Relaxed structures: R-3m HgIn(01-12) on Fm-3m Ni(100)

2 cells of HgIn(01-12) on 6 of Ni(100), with [01-1-1] along [011]; the film is strained by +1.9% and +0.3% in the plane and −1.0% along its normal. The learned potential PET-MAD placed the film on the substrate, for up to three pairs of terminations. DFT then relaxed up to 6 Å on each side of the interface, with the rest of the substrate held and the rest of the film rigid, and the same atoms of each slab alone.

The strained slab of R-3m HgIn(01-12) alone (10 Hg and 10 In atoms), relaxed in r2SCAN+rVV10:
20
Lattice="4.9059 0 0 0 7.3588 0 0 0 25.6" pbc="T T F"
Hg 4.854 3.598 7.084
Hg 4.854 7.277 7.084
In 2.431 1.756 7.453
In 2.431 5.435 7.454
Hg 3.915 1.554 10.142
In 1.442 3.426 10.095
Hg 3.915 5.233 10.142
In 1.442 7.106 10.095
In 0.201 1.785 12.81
Hg 2.654 3.625 12.81
In 0.201 5.465 12.81
Hg 2.654 7.305 12.81
In 3.827 3.625 15.531
In 3.827 7.304 15.531
Hg 1.342 1.782 15.606
Hg 1.342 5.461 15.606
In 2.899 1.818 18.224
In 2.899 5.498 18.224
Hg 0.448 3.654 18.521
Hg 0.448 7.334 18.521
